Relaxed structures: P63/mmc WSe2(0001) on P63/mmc Al5C3N(0001)

1 cell of WSe2(0001) on 1 of Al5C3N(0001), with [2-1-10] along [11-20]; the film is strained by +0.7% and +0.7% in the plane and +0.0% along its normal. The learned potential PET-MAD placed the film on the substrate, for up to three pairs of terminations. DFT then relaxed up to 6 Å on each side of the interface, with the rest of the substrate held and the rest of the film rigid, and the same atoms of each slab alone.

The strained slab of P63/mmc WSe2(0001) alone (8 Se and 4 W atoms), relaxed in r2SCAN+rVV10:
12
Lattice="3.3223 0 0 -1.6611 2.8772 0 0 0 38.4" pbc="T T F"
Se 0.005 0.023 7.643
W 0.004 1.94 9.299
Se 0.004 0.022 10.954
Se -0.006 1.926 14.271
W 3.316 0.008 15.93
Se -0.006 1.926 17.589
Se 3.316 0.008 20.811
W -0.006 1.926 22.471
Se 3.316 0.008 24.13
Se 0.002 1.923 27.449
W 0.002 0.005 29.102
Se 0.005 1.923 30.757

The interface (10 Al, 6 C, 2 N, 8 Se and 4 W atoms), relaxed in r2SCAN+rVV10:
30
Lattice="3.3223 0 0 -1.6611 2.8772 0 0 0 60.48" pbc="T T F"
Al 1.66 2.876 7.877
C -0.001 1.917 8.12
Al 0.003 1.916 10.062
C -1.66 2.875 11.069
Al 1.661 0.958 12.054
C 1.661 0.959 13.967
Al 0 0 14.259
N 0 0 16.25
Al 1.661 0.959 16.25
Al 0 0 18.24
C 1.661 0.959 18.532
Al 1.661 0.959 20.448
C 0 0 21.439
Al 0 1.918 22.432
C 0 1.918 24.345
Al 0 0 24.653
Al 0 1.918 26.547
N 0 0 26.672
Se -0.008 1.918 29.633
W 1.654 0.959 31.285
Se -0.008 1.918 32.942
Se 1.644 0.955 36.167
W -0.017 1.914 37.826
Se 1.644 0.955 39.485
Se -0.017 1.914 42.708
W 1.644 0.955 44.367
Se -0.017 1.914 46.026
Se 1.652 0.952 49.345
W -0.009 1.911 50.998
Se 1.655 0.952 52.654
